Relaxed point defects in Mg2Te3O8 (C2/c)

Each is one defect in a periodic cell, named by the atoms that it adds and removes. Nearby atoms may have rearranged, and its site needn't be the most stable one. Unless it was free, the lattice is the bulk crystal's, which may come from another functional.

One O vacancy (Mg12O47Te18, charge +2), loosely relaxed in r2SCAN:
77
Lattice="6.3199 -7.8474 -0.0046 6.3199 7.8474 -0.0046 -1.7122 0 11.4892" pbc="T T T"
O 9.611 -2.618 0.275
O 9.542 2.652 0.277
O 3.139 -0.018 0.451
Te 8.015 -1.618 0.649
Te 7.903 3.609 0.602
Te 1.618 1.08 0.765
O 11.311 0.461 1.461
O 4.997 -2.356 1.639
O 7.512 1.937 1.573
O 7.58 -3.267 1.653
Mg 3.119 -1.637 1.747
Mg 9.411 1.084 1.652
O 5.062 3 1.716
Mg 3.167 3.679 1.779
O 1.106 -0.558 1.979
O 8.756 -0.783 2.203
O 8.418 4.506 2.172
O 2.191 1.913 2.342
Te 5.602 6.884 2.459
Te 5.88 -3.46 2.847
Te 5.905 1.814 2.891
O 9.661 1.902 3.491
O 3.334 -0.757 3.56
O 3.37 4.606 3.601
O 6.611 -2.204 4.027
Mg 8.494 -1.659 4.008
Mg 8.644 3.652 3.986
O 11.685 -0.157 4.14
Mg 2.575 1.038 4.122
O 6.789 2.95 4.09
O 4.215 -3.329 4.159
O 4.323 2.022 4.234
Te 3.849 -1.681 5.116
Te 10.245 1.178 5.113
O 8.853 -0.094 5.227
Te 3.815 3.674 5.187
O 2.184 2.673 5.409
O 2.182 -2.6 5.457
O 2.324 -0.029 5.946
O 8.668 -2.679 6.035
O 8.786 2.497 6.01
Te 7.058 1.639 6.331
Te 7.017 -3.606 6.434
Te 0.743 -1.046 6.408
O 6.652 3.269 7.237
O 6.649 -1.929 7.327
O 0.361 0.64 7.332
Mg 2.293 -3.651 7.443
Mg 8.63 -1.019 7.361
O 10.524 -0.29 7.373
O 4.143 2.199 7.436
O 4.222 -3.046 7.485
Mg 2.218 1.577 7.458
O 7.662 0.728 7.847
O 7.615 -4.501 7.968
O 1.369 -1.881 7.954
Te 5.046 -7.006 8.607
Te 4.99 -1.785 8.64
Te 4.97 3.37 8.627
O 8.763 -1.923 9.176
O 2.316 -4.493 9.262
O 2.321 0.727 9.338
Mg 7.745 1.57 9.718
Mg 7.761 -3.627 9.798
Mg 1.4 -1.051 9.818
O -0.512 -0.373 9.815
O 9.663 0.69 9.821
O 5.814 2.165 9.764
O 5.885 -2.883 9.866
O 3.346 -1.952 9.924
O 3.331 3.25 9.948
Te 9.292 -0.989 10.702
Te 2.926 -3.64 10.822
Te 2.938 1.59 10.874
O 7.601 -0.117 11.049
O 1.276 -2.688 11.18
O 1.26 2.5 11.269

One O vacancy (Mg12O47Te18, charge +1, atomic moments summing to 0.6 μB), loosely relaxed in r2SCAN:
77
Lattice="6.3199 -7.8474 -0.0046 6.3199 7.8474 -0.0046 -1.7122 0 11.4892" pbc="T T T"
O 9.594 -2.583 0.284
O 3.265 0.036 0.33
O 9.604 2.66 0.287
Te 7.96 -1.628 0.648
Te 7.962 3.614 0.627
Te 1.62 0.977 0.65
O 1.178 -0.738 1.527
O 7.542 1.934 1.55
O 7.548 -3.313 1.58
O 5.062 -2.266 1.691
Mg 3.142 -1.62 1.678
O 11.378 0.355 1.699
Mg 9.441 1.018 1.678
O 5.039 2.933 1.692
Mg 3.13 3.606 1.71
O 8.56 -0.765 2.204
O 8.536 4.476 2.192
O 2.132 1.797 2.281
Te 5.845 6.911 2.79
Te 5.913 -3.447 2.859
Te 5.944 1.801 2.873
O 3.23 -0.773 3.528
O 9.581 1.861 3.52
O 3.283 4.484 3.538
O 6.728 -2.259 4.048
Mg 8.652 -1.608 4.042
O 6.766 3.002 4.038
Mg 8.662 3.631 4.027
Mg 2.586 1.053 4.085
O 4.243 -3.309 4.185
O 10.627 -0.672 4.187
O 4.342 1.968 4.219
Te 3.835 -1.651 5.09
Te 10.124 1.008 5.098
Te 3.857 3.653 5.122
O 8.507 0.032 5.409
O 2.22 2.667 5.413
O 2.171 -2.56 5.452
O 8.741 -2.66 6.04
O 2.347 0.008 5.955
O 8.748 2.559 6.039
Te 7.081 -3.587 6.383
Te 0.762 -0.994 6.399
Te 7.071 1.647 6.388
O 6.668 -1.915 7.289
O 0.346 0.682 7.31
O 6.672 3.321 7.298
Mg 2.284 -3.633 7.431
O 4.186 -2.939 7.407
Mg 8.586 -0.999 7.42
O 10.508 -0.343 7.419
Mg 2.255 1.628 7.443
O 4.18 2.273 7.427
O 7.654 -4.465 7.938
O 1.352 -1.846 7.943
O 7.658 0.766 7.934
Te 5.017 -7.012 8.617
Te 5.026 -1.772 8.608
Te 5.018 3.441 8.62
O 2.4 -4.475 9.263
O 8.705 -1.87 9.251
O 2.375 0.771 9.288
Mg 7.772 -3.632 9.79
O 5.857 -2.967 9.779
Mg 1.467 -0.998 9.808
O -0.449 -0.333 9.808
Mg 7.786 1.609 9.78
O 5.864 2.26 9.789
O 3.379 -1.925 9.896
O 9.697 0.679 9.895
O 3.371 3.305 9.926
Te 2.982 -3.606 10.819
Te 9.286 -1.007 10.803
Te 2.978 1.628 10.847
O 1.334 -2.662 11.176
O 7.648 -0.053 11.174
O 1.319 2.555 11.229

One Mg vacancy (Mg11O48Te18, charge -2), loosely relaxed in r2SCAN:
77
Lattice="6.3199 -7.8474 -0.0046 6.3199 7.8474 -0.0046 -1.7122 0 11.4892" pbc="T T T"
O 9.602 -2.551 0.302
O 3.254 0.054 0.28
O 9.612 2.662 0.3
Te 7.931 -1.636 0.636
Te 7.949 3.58 0.646
Te 1.585 0.989 0.68
O 7.516 -3.295 1.529
O 7.53 1.905 1.531
O 5.018 -2.329 1.641
O 1.194 -0.705 1.582
Mg 3.115 -1.603 1.669
O 11.339 0.292 1.661
Mg 9.438 0.989 1.673
O 5.036 2.979 1.71
Mg 3.093 3.608 1.698
O 2.123 1.93 2.143
O 8.501 -0.762 2.196
O 8.542 4.454 2.195
Te 5.844 -3.466 2.888
Te 5.863 1.801 2.906
Te 5.886 6.994 2.888
O 3.344 -0.803 3.443
O 9.617 1.844 3.5
O 3.194 4.435 3.539
O 6.707 -2.246 4.004
Mg 8.608 -1.631 4.047
O 6.814 2.963 4.022
O 10.47 -0.766 4.144
O 0.212 0.347 4.126
Mg 8.717 3.629 4.05
O 4.283 -3.322 4.194
O 4.355 1.942 4.229
Te 3.825 -1.521 5.042
Te 10.197 0.93 5.037
Te 3.827 3.567 5.082
O 2.207 -2.553 5.399
O 8.482 0.094 5.408
O 2.191 2.749 5.596
O 8.768 2.607 6.046
O 8.707 -2.564 6.056
O 2.515 -0.125 6.199
Te 7.139 -3.619 6.399
Te 0.83 -0.987 6.355
Te 7.131 1.653 6.358
O 6.672 -1.918 7.346
O 0.363 0.693 7.284
O 6.691 3.321 7.3
Mg 2.293 -3.608 7.423
Mg 8.574 -0.988 7.429
O 10.485 -0.323 7.39
Mg 2.3 1.602 7.389
O 4.212 -2.998 7.485
O 4.241 2.217 7.471
O 1.321 -1.89 7.948
O 7.683 0.785 7.937
O 7.674 -4.459 7.993
Te 5.064 -7.041 8.579
Te 5.054 -1.773 8.599
Te 5.06 3.437 8.609
O 2.406 -4.453 9.275
O 8.736 -1.836 9.275
O 2.373 0.765 9.26
O -0.475 -0.444 9.717
Mg 7.814 -3.599 9.804
O 5.894 -2.919 9.824
Mg 1.461 -1.018 9.768
Mg 7.828 1.625 9.779
O 5.923 2.288 9.804
O 3.392 -1.901 9.94
O 9.729 0.704 9.907
O 3.426 3.308 9.923
Te 2.982 -3.581 10.841
Te 9.309 -0.961 10.839
Te 2.944 1.627 10.826
O 1.33 2.605 11.133
O 1.319 -2.659 11.166
O 7.657 -0.022 11.159

One Mg vacancy (Mg11O48Te18, charge -1, atomic moments summing to 0.8 μB), loosely relaxed in r2SCAN:
77
Lattice="6.3199 -7.8474 -0.0046 6.3199 7.8474 -0.0046 -1.7122 0 11.4892" pbc="T T T"
O 9.61 -2.549 0.284
O 3.199 0.034 0.304
O 9.626 2.665 0.308
Te 7.951 3.572 0.646
Te 7.962 -1.612 0.65
Te 1.534 0.954 0.722
O 7.53 -3.278 1.539
O 7.541 1.908 1.549
O 5.015 -2.366 1.607
Mg 3.126 -1.612 1.667
O 1.177 -0.747 1.665
Mg 9.48 1.01 1.695
O 5.013 2.947 1.7
Mg 3.074 3.58 1.712
O 11.441 0.375 1.834
O 8.578 -0.761 2.205
O 2.03 1.927 2.181
O 8.533 4.466 2.192
Te 5.878 -3.461 2.861
Te 5.859 1.801 2.917
Te 5.854 6.867 2.894
O 3.498 -0.768 3.407
O 9.596 1.872 3.513
O 3.201 4.453 3.539
O 6.684 -2.2 3.975
O 6.784 2.998 4.027
Mg 8.69 3.643 4.027
Mg 8.62 -1.615 4.057
O 4.272 -3.322 4.193
O 10.539 -0.723 4.196
O 4.337 1.954 4.225
O 0.489 -0.079 4.291
Te 3.936 -1.524 4.996
Te 10.142 0.984 5.073
Te 3.82 3.576 5.084
O 2.198 -2.455 5.346
O 8.465 0.103 5.388
O 2.178 2.763 5.594
O 8.692 -2.552 6.049
O 8.739 2.625 6.031
O 2.635 -0.059 6.216
Te 0.988 -0.93 6.261
Te 7.125 -3.609 6.395
Te 7.081 1.683 6.368
O 0.354 0.676 7.179
O 6.659 -1.91 7.345
O 10.451 -0.299 7.338
O 6.676 3.341 7.312
Mg 2.295 -3.626 7.433
Mg 8.547 -0.979 7.417
Mg 2.309 1.639 7.409
O 4.197 -2.984 7.451
O 4.239 2.234 7.488
O 1.329 -1.881 7.873
O 7.662 0.799 7.924
O 7.645 -4.456 7.991
Te 5.053 -7.066 8.555
Te 5.027 -1.761 8.583
Te 5.042 3.444 8.648
O 2.395 -4.465 9.266
O 8.732 -1.846 9.262
O 2.294 0.775 9.266
O -0.509 -0.511 9.655
Mg 7.772 -3.606 9.811
O 5.866 -2.891 9.825
Mg 1.428 -1.031 9.761
Mg 7.819 1.625 9.776
O 5.91 2.279 9.821
O 3.35 -1.904 9.893
O 9.733 0.688 9.867
O 3.385 3.296 9.936
Te 2.971 -3.58 10.825
Te 9.317 -0.979 10.813
Te 2.894 1.619 10.837
O 1.306 -2.666 11.151
O 7.7 -0.007 11.184
O 1.279 2.593 11.168

One Te vacancy (Mg12O48Te17, charge -4), loosely relaxed in r2SCAN:
77
Lattice="6.3199 -7.8474 -0.0046 6.3199 7.8474 -0.0046 -1.7122 0 11.4892" pbc="T T T"
O 9.848 -2.612 0.223
O 3.281 0.046 0.261
O 9.611 2.691 0.293
Te 1.64 0.976 0.687
Te 8.012 3.68 0.659
Te 7.231 -1.747 0.894
O 5.377 -1.811 1.298
O 7.542 -3.465 1.477
O 7.518 2 1.537
Mg 3.406 -1.577 1.64
O 1.248 -0.71 1.585
Mg 9.311 0.863 1.648
Mg 3.107 3.752 1.619
O 11.309 0.326 1.749
O 5.042 3.054 1.713
O 2.352 1.782 2.218
O 8.637 4.537 2.203
O 8.099 -0.756 2.303
Te 5.893 1.863 2.867
Te 5.893 6.996 2.868
O 3.685 -0.756 3.433
O 9.433 1.781 3.515
O 3.148 4.538 3.53
O 0.476 0.328 3.987
O 6.744 3.054 4.021
Mg 8.378 -1.578 4.095
Mg 2.475 0.865 4.087
Mg 8.679 3.751 4.113
O 10.538 -0.711 4.15
O 4.269 2.001 4.196
O 4.244 -3.467 4.255
O 6.408 -1.815 4.442
Te 4.552 -1.749 4.841
Te 10.145 0.976 5.047
Te 3.774 3.682 5.073
O 2.176 2.691 5.439
O 1.942 -2.611 5.511
O 8.504 0.047 5.472
O 8.689 -2.642 6.01
O 2.407 0.034 6.015
O 8.75 2.553 6.077
Te 0.912 -1.116 6.29
Te 7.068 -3.629 6.409
Te 7.099 1.625 6.374
O 6.659 3.28 7.307
Mg 2.3 -3.588 7.361
O 6.7 -1.964 7.362
O 10.489 -0.335 7.393
O 0.349 0.668 7.384
Mg 2.213 1.551 7.404
O 4.177 2.248 7.431
O 4.257 -3.09 7.454
Mg 8.602 -0.994 7.479
O 7.603 0.741 7.943
O 7.717 -4.465 7.957
O 1.392 -1.875 7.964
Te 5.037 -7.02 8.611
Te 5.037 -1.865 8.612
Te 5.037 3.41 8.611
O 2.358 -4.465 9.265
O 8.684 -1.875 9.259
O 2.471 0.741 9.28
Mg 1.472 -0.994 9.744
O 5.819 -3.089 9.77
O -0.416 -0.336 9.828
O 9.726 0.669 9.839
Mg 7.861 1.55 9.819
O 5.898 2.248 9.792
Mg 7.775 -3.588 9.861
O 3.374 -1.964 9.863
O 3.416 3.28 9.916
Te 3.005 -3.63 10.815
Te 2.975 1.625 10.85
Te 9.164 -1.116 10.934
O 1.324 2.554 11.147
O 1.384 -2.642 11.212
O 7.668 0.033 11.208

One Te vacancy (Mg12O48Te17, charge -3, atomic moments summing to 0.8 μB), loosely relaxed in r2SCAN:
77
Lattice="6.3199 -7.8474 -0.0046 6.3199 7.8474 -0.0046 -1.7122 0 11.4892" pbc="T T T"
O 9.957 -2.625 0.238
O 3.275 0.054 0.276
O 9.607 2.688 0.288
Te 1.638 0.977 0.711
Te 7.999 3.67 0.664
Te 7.181 -1.709 0.914
O 7.573 -3.428 1.439
O 5.355 -1.814 1.367
O 7.52 1.985 1.533
O 1.246 -0.721 1.595
Mg 9.32 0.867 1.631
Mg 3.112 3.742 1.633
Mg 3.378 -1.579 1.657
O 11.307 0.249 1.719
O 5.038 3.026 1.71
O 2.318 1.79 2.244
O 8.628 4.528 2.205
O 8.118 -0.74 2.29
Te 5.893 1.842 2.867
Te 5.893 6.933 2.867
O 3.668 -0.74 3.444
O 9.468 1.79 3.489
O 3.157 4.527 3.529
O 0.478 0.251 4.013
O 6.749 3.025 4.024
Mg 8.408 -1.58 4.077
O 10.54 -0.721 4.138
Mg 2.466 0.867 4.103
Mg 8.675 3.742 4.101
O 4.266 1.985 4.201
O 4.214 -3.428 4.293
O 6.432 -1.817 4.368
Te 4.606 -1.71 4.819
Te 10.148 0.976 5.022
Te 3.787 3.67 5.07
O 2.179 2.687 5.446
O 1.831 -2.627 5.497
O 8.511 0.054 5.457
O 8.692 -2.643 6.002
O 2.373 0.038 6.058
O 8.759 2.569 6.06
Te 0.905 -1.138 6.288
Te 7.077 -3.634 6.395
Te 7.111 1.636 6.375
O 6.687 -1.962 7.337
O 6.671 3.286 7.317
Mg 2.292 -3.591 7.377
Mg 8.575 -1.007 7.448
O 10.484 -0.387 7.402
O 0.264 0.782 7.367
Mg 2.231 1.58 7.421
O 4.183 2.252 7.428
O 4.239 -3.082 7.459
O 7.648 0.754 7.94
O 7.718 -4.451 7.954
O 1.4 -1.848 7.97
Te 5.037 -7.111 8.611
Te 5.036 -1.86 8.612
Te 5.037 3.413 8.611
O 2.356 -4.451 9.27
O 8.676 -1.848 9.253
O 2.427 0.754 9.284
Mg 7.782 -3.591 9.846
O 5.836 -3.08 9.764
Mg 1.498 -1.007 9.775
O -0.412 -0.389 9.82
Mg 7.842 1.581 9.802
O 5.89 2.252 9.795
O 3.387 -1.962 9.887
O 9.81 0.782 9.857
O 3.404 3.287 9.906
Te 2.996 -3.634 10.83
Te 2.963 1.637 10.849
Te 9.169 -1.136 10.936
O 1.381 -2.642 11.221
O 7.7 0.039 11.164
O 1.315 2.57 11.164

One interstitial O atom (Mg12O49Te18, charge -2), loosely relaxed in r2SCAN:
79
Lattice="6.3199 -7.8474 -0.0046 6.3199 7.8474 -0.0046 -1.7122 0 11.4892" pbc="T T T"
O 3.499 -0.022 0.244
O 9.611 -2.524 0.341
O 9.601 2.669 0.318
Te 7.96 3.642 0.643
Te 7.964 -1.577 0.68
Te 1.258 1.259 0.747
O 6.129 -5.514 1.08
Mg 3.165 -1.505 1.634
O 1.144 -0.598 1.644
O 7.568 1.968 1.598
O 7.621 -3.227 1.66
O 5.072 -2.38 1.712
O 11.202 -0.043 1.721
Mg 9.504 1.023 1.706
Mg 3.171 3.629 1.697
O 5.105 3.055 1.765
O 8.466 -0.68 2.241
O 2.251 1.888 2.228
O 8.538 4.526 2.201
Te 5.995 -3.513 2.889
Te 5.929 1.818 2.879
Te 5.96 6.909 2.951
O 3.293 -0.758 3.523
O 9.627 1.836 3.544
O 3.273 4.483 3.561
Mg 2.338 1.005 4.036
Mg 8.703 3.615 4.035
O 6.734 -2.23 4.081
Mg 8.651 -1.589 4.061
O 0.387 0.372 4.083
O 6.787 2.966 4.083
O 4.258 -3.333 4.204
O 4.278 1.936 4.202
O 10.587 -0.746 4.266
Te 3.869 -1.657 5.069
Te 10.179 0.954 5.126
Te 3.836 3.604 5.12
O 2.198 -2.559 5.42
O 8.5 0.054 5.431
O 2.189 2.662 5.438
O 2.431 -0.022 6.04
O 8.742 -2.659 6.064
O 8.767 2.575 6.071
Te 7.079 -3.583 6.381
Te 0.817 -0.999 6.402
Te 7.088 1.686 6.413
O 6.664 -1.916 7.291
O 0.349 0.673 7.301
O 6.689 3.335 7.315
O 4.213 -3.006 7.449
Mg 8.554 -0.989 7.44
O 10.444 -0.278 7.383
Mg 2.288 -3.644 7.472
Mg 2.261 1.61 7.459
O 4.192 2.235 7.461
O 7.65 -4.469 7.936
O 1.444 -1.845 7.951
O 7.641 0.771 7.963
Te 5.008 -1.803 8.643
Te 5.053 -7.099 8.653
Te 4.933 3.437 8.704
O 2.437 -4.506 9.306
O 8.677 -1.859 9.278
O 2.302 0.76 9.288
O -0.528 -0.62 9.656
Mg 7.822 -3.66 9.794
O 5.897 -2.971 9.8
Mg 7.801 1.605 9.802
O 5.902 2.294 9.829
O 3.401 -1.956 9.909
Mg 1.451 -1.033 9.851
O 9.701 0.643 9.913
O 3.386 3.286 9.904
Te 3.003 -3.649 10.886
Te 9.302 -1.032 10.853
Te 2.831 1.463 10.952
O 1.33 -2.689 11.184
O 7.656 -0.043 11.192
O 1.354 2.663 11.232

One interstitial O atom (Mg12O49Te18, charge -1, atomic moments summing to 0.9 μB), loosely relaxed in r2SCAN:
79
Lattice="6.3199 -7.8474 -0.0046 6.3199 7.8474 -0.0046 -1.7122 0 11.4892" pbc="T T T"
O 6.502 -5.552 0.195
O 9.589 -2.563 0.349
O 3.409 0.035 0.311
O 9.616 2.652 0.328
Te 1.58 1.118 0.608
Te 7.943 -1.605 0.696
Te 7.987 3.639 0.661
O 1.18 -0.638 1.591
O 7.554 1.96 1.598
O 7.576 -3.235 1.683
Mg 3.154 -1.551 1.689
O 11.272 0.165 1.709
Mg 9.46 1.013 1.719
O 5.057 2.993 1.72
Mg 3.138 3.645 1.734
O 5.084 -2.221 1.761
O 2.191 1.899 2.21
O 8.556 4.501 2.228
O 8.481 -0.71 2.251
Te 5.916 -3.437 2.904
Te 5.914 1.813 2.884
Te 5.945 6.987 2.901
O 3.224 -0.752 3.561
O 9.606 1.848 3.561
O 3.276 4.481 3.576
Mg 2.312 1.027 4.04
O 6.742 -2.28 4.13
Mg 8.655 -1.607 4.077
O 0.378 0.411 4.06
O 6.75 2.986 4.073
Mg 8.677 3.62 4.071
O 4.249 -3.301 4.214
O 10.578 -0.727 4.233
O 4.256 1.932 4.191
Te 3.818 -1.626 5.115
Te 10.173 0.952 5.117
Te 3.836 3.597 5.131
O 2.177 -2.57 5.467
O 8.499 0.049 5.453
O 2.186 2.654 5.451
O 8.742 -2.673 6.087
O 2.406 -0.041 6.083
O 8.74 2.579 6.084
Te 7.079 -3.6 6.413
Te 0.756 -0.976 6.441
Te 7.09 1.641 6.41
O 6.664 -1.928 7.322
O 0.345 0.693 7.349
O 4.183 -2.965 7.448
O 10.511 -0.379 7.425
O 6.671 3.301 7.353
Mg 2.269 -3.631 7.483
Mg 8.582 -1.018 7.478
Mg 2.26 1.602 7.472
O 4.182 2.249 7.461
O 7.654 -4.485 7.97
O 1.339 -1.86 7.991
O 7.642 0.749 7.965
Te 5.01 -1.791 8.649
Te 4.983 -7.044 8.655
Te 4.995 3.422 8.67
O 2.45 -4.514 9.323
O 8.684 -1.915 9.303
O 2.401 0.73 9.3
Mg 7.774 -3.666 9.816
O 5.871 -2.966 9.814
O -0.476 -0.385 9.807
O 9.634 0.589 9.835
Mg 7.793 1.589 9.811
O 5.884 2.257 9.829
O 3.391 -1.951 9.922
Mg 1.47 -1.027 9.855
O 3.378 3.259 9.942
Te 3.022 -3.648 10.889
Te 9.277 -1.03 10.855
Te 2.967 1.542 10.895
O 1.333 -2.687 11.209
O 7.635 -0.062 11.202
O 1.345 2.563 11.219

One interstitial Mg atom (Mg13O48Te18, charge +2), loosely relaxed in r2SCAN:
79
Lattice="6.3199 -7.8474 -0.0046 6.3199 7.8474 -0.0046 -1.7122 0 11.4892" pbc="T T T"
O 9.654 2.661 0.215
O 9.575 -2.587 0.278
O 3.291 0.08 0.532
Te 8.039 3.645 0.497
Te 7.94 -1.609 0.614
Te 1.52 0.919 0.599
O 7.495 -3.287 1.536
O 1.131 -0.754 1.5
O 7.596 1.925 1.456
Mg 3.054 -1.714 1.643
Mg 9.487 1.014 1.626
Mg 3.046 3.614 1.622
O 5.056 -2.079 1.713
O 11.365 0.362 1.66
O 4.98 2.397 1.772
O 8.599 4.401 2.125
O 8.506 -0.747 2.178
O 2.147 1.785 2.246
Mg 3.859 0.848 2.379
Te 5.851 -3.355 2.838
Te 5.786 6.971 2.842
Te 6.349 1.785 2.953
O 3.17 -0.673 3.463
O 9.446 1.854 3.509
O 3.3 4.385 3.458
O 6.739 3.287 3.93
O 6.747 -2.246 4.035
Mg 8.662 -1.667 4.022
O 0.256 0.31 4.05
Mg 8.712 3.728 4.049
O 10.486 -0.7 4.109
O 4.229 -3.184 4.163
Mg 2.031 1.039 4.238
O 4.252 1.763 4.197
Te 10.127 0.992 5.041
Te 3.868 3.491 5.014
Te 3.792 -1.527 5.105
O 2.161 -2.498 5.403
O 2.167 2.661 5.42
O 8.509 0.055 5.468
O 8.768 -2.661 5.996
O 2.327 -0.027 6.03
O 8.769 2.603 6.032
Te 7.117 -3.575 6.358
Te 0.683 -1 6.421
Te 7.138 1.64 6.418
O 4.151 -2.752 7.31
O 6.705 -1.891 7.279
O 0.345 0.689 7.348
O 6.715 3.326 7.314
Mg 2.302 -3.579 7.407
Mg 8.644 -1.016 7.412
Mg 2.271 1.626 7.431
O 4.229 2.227 7.443
O 10.579 -0.384 7.506
O 7.692 -4.454 7.916
O 1.286 -1.873 7.958
O 7.705 0.769 7.962
Te 5.058 3.483 8.547
Te 5.049 -6.978 8.642
Te 5.089 -1.716 8.565
O 2.521 -4.452 9.228
O 8.69 -1.858 9.253
O 2.364 0.769 9.259
O 5.813 -3.012 9.703
Mg 1.501 -1.008 9.742
Mg 7.76 -3.622 9.755
Mg 7.85 1.642 9.781
O 5.934 2.377 9.79
O 3.401 -1.868 9.868
O -0.35 -0.202 9.932
O 9.743 0.685 9.936
O 3.403 3.347 9.888
Te 3.071 -3.55 10.768
Te 9.281 -1.008 10.809
Te 3.033 1.671 10.75
O 1.355 -2.656 11.13
O 7.646 -0.048 11.157
O 1.367 2.556 11.2

One interstitial Mg atom (Mg13O48Te18, charge +1, atomic moments summing to 0.6 μB), loosely relaxed in r2SCAN:
79
Lattice="6.3199 -7.8474 -0.0046 6.3199 7.8474 -0.0046 -1.7122 0 11.4892" pbc="T T T"
O 9.651 2.674 0.214
O 9.586 -2.586 0.283
O 3.311 0.068 0.535
Te 7.992 3.601 0.489
Te 7.939 -1.636 0.637
Te 1.564 0.939 0.616
O 7.574 1.849 1.337
O 1.136 -0.745 1.5
O 7.513 -3.313 1.553
Mg 3.032 -1.742 1.646
O 11.363 0.353 1.649
Mg 9.482 1.007 1.611
Mg 3.154 3.604 1.634
O 5.028 -2.175 1.692
O 4.978 2.504 1.709
O 8.516 4.374 2.128
O 8.519 -0.761 2.19
O 2.197 1.779 2.249
Mg 3.958 0.856 2.382
Te 5.81 6.989 2.843
Te 5.852 -3.392 2.854
Te 6.404 1.682 2.955
O 3.171 -0.691 3.447
O 9.509 1.895 3.472
O 3.308 4.4 3.473
O 6.729 -2.241 4.024
Mg 8.669 -1.668 4.045
O 0.281 0.344 4.035
O 6.5 3.31 3.952
Mg 8.578 3.715 4.05
O 4.19 -3.216 4.14
O 10.501 -0.672 4.111
Mg 2.076 1.071 4.242
O 4.138 1.728 4.24
Te 10.131 1.028 5.018
Te 3.923 3.469 4.987
Te 3.786 -1.553 5.072
O 2.14 -2.495 5.396
O 2.146 2.716 5.447
O 8.518 0.076 5.46
O 8.763 -2.604 6.013
O 2.335 -0.017 6.032
O 8.728 2.624 5.975
Te 7.157 -3.582 6.36
Te 0.689 -0.973 6.421
Te 7.121 1.628 6.393
O 4.143 -2.772 7.321
O 6.698 -1.888 7.298
O 6.704 3.323 7.295
Mg 2.284 -3.573 7.403
Mg 8.648 -1.008 7.414
O 0.352 0.711 7.354
O 10.593 -0.387 7.519
Mg 2.282 1.63 7.454
O 4.238 2.2 7.463
O 7.721 -4.442 7.934
O 7.737 0.791 7.944
O 1.285 -1.856 7.957
Te 5.06 3.469 8.545
Te 5.091 -1.724 8.561
Te 5.053 -6.973 8.652
O 2.497 -4.446 9.224
O 8.697 -1.852 9.259
O 2.38 0.789 9.288
O 5.826 -3.005 9.713
Mg 7.77 -3.623 9.767
Mg 1.519 -0.986 9.755
Mg 7.857 1.641 9.775
O 5.949 2.372 9.782
O 3.398 -1.876 9.877
O -0.344 -0.201 9.927
O 9.746 0.691 9.942
O 3.428 3.359 9.922
Te 3.041 -3.553 10.778
Te 9.285 -1.005 10.818
Te 3.054 1.683 10.801
O 1.339 -2.651 11.137
O 7.65 -0.047 11.157
O 1.362 2.553 11.193

One interstitial Te atom (Mg12O48Te19, charge +6), loosely relaxed in r2SCAN:
79
Lattice="6.3199 -7.8474 -0.0046 6.3199 7.8474 -0.0046 -1.7122 0 11.4892" pbc="T T T"
O 3.369 0.052 0.145
O 9.568 2.849 0.342
Te 7.883 -1.785 0.448
Te 1.802 1.13 0.41
O 9.623 -2.616 0.474
Te 7.614 3.554 0.753
O 4.738 -2.862 1.249
O 7.373 -3.449 1.313
O 1.238 -0.589 1.354
Mg 3.012 -1.602 1.54
O 7.549 1.853 1.596
Mg 3.119 3.472 1.592
Mg 9.454 1.014 1.671
O 5.179 3.139 1.812
O 11.332 -0.022 2.016
O 2.385 1.764 2.089
O 8.233 4.552 2.191
O 8.771 -0.965 2.308
Te 10.428 -1.891 2.625
Te 5.827 -3.635 2.753
Te 0.296 -0.592 3.009
Te 5.82 1.822 3.005
O 3.065 -0.758 3.422
O 9.286 -3.33 3.491
O 9.565 1.778 3.51
O 6.422 -2.103 3.582
O 4.152 -3.302 3.857
O 0.504 0.952 3.952
Mg 8.639 3.584 4.006
Mg 2.461 1.207 4.08
O 6.786 2.9 4.164
Mg 8.168 -1.59 4.293
O 4.253 2.09 4.286
O 10.411 -1.043 4.363
Te 3.827 -1.636 4.913
Te 10.054 0.937 5.111
Te 3.784 3.712 5.33
O 8.368 0.045 5.435
O 2.307 -2.655 5.46
O 2.165 2.722 5.518
O 2.528 -0.075 5.979
O 8.543 -2.648 6.062
O 8.825 2.452 6.056
Te 0.903 -1.021 6.445
Te 7.078 1.608 6.419
Te 6.957 -3.681 6.519
O 4.157 2.662 7.245
O 0.465 0.647 7.334
Mg 2.412 -3.693 7.424
O 10.526 -0.336 7.381
Mg 2.335 1.622 7.41
O 6.803 3.318 7.357
O 6.641 -1.971 7.471
Mg 8.603 -1.011 7.478
O 4.368 -3.234 7.678
O 7.572 -4.539 8.032
O 1.547 -1.872 7.974
O 7.658 0.71 7.956
Te 5.059 -6.94 8.488
Te 5.176 3.573 8.624
Te 5.037 -1.828 8.658
O 2.64 0.725 9.189
O 8.812 -1.843 9.299
O 2.415 -4.532 9.394
Mg 1.461 -0.886 9.724
O 5.834 2.208 9.714
Mg 7.959 -3.619 9.775
O -0.424 -0.189 9.771
O 9.745 0.78 9.849
Mg 7.742 1.524 9.756
O 3.482 3.32 9.829
O 6.105 -2.698 10.062
O 3.463 -2.078 10.187
Te 9.455 -0.867 10.749
Te 3.173 1.617 10.73
Te 2.496 -3.518 10.927
O 0.96 -2.508 11.048
O 1.482 2.566 11.116
O 7.762 -0.031 11.25
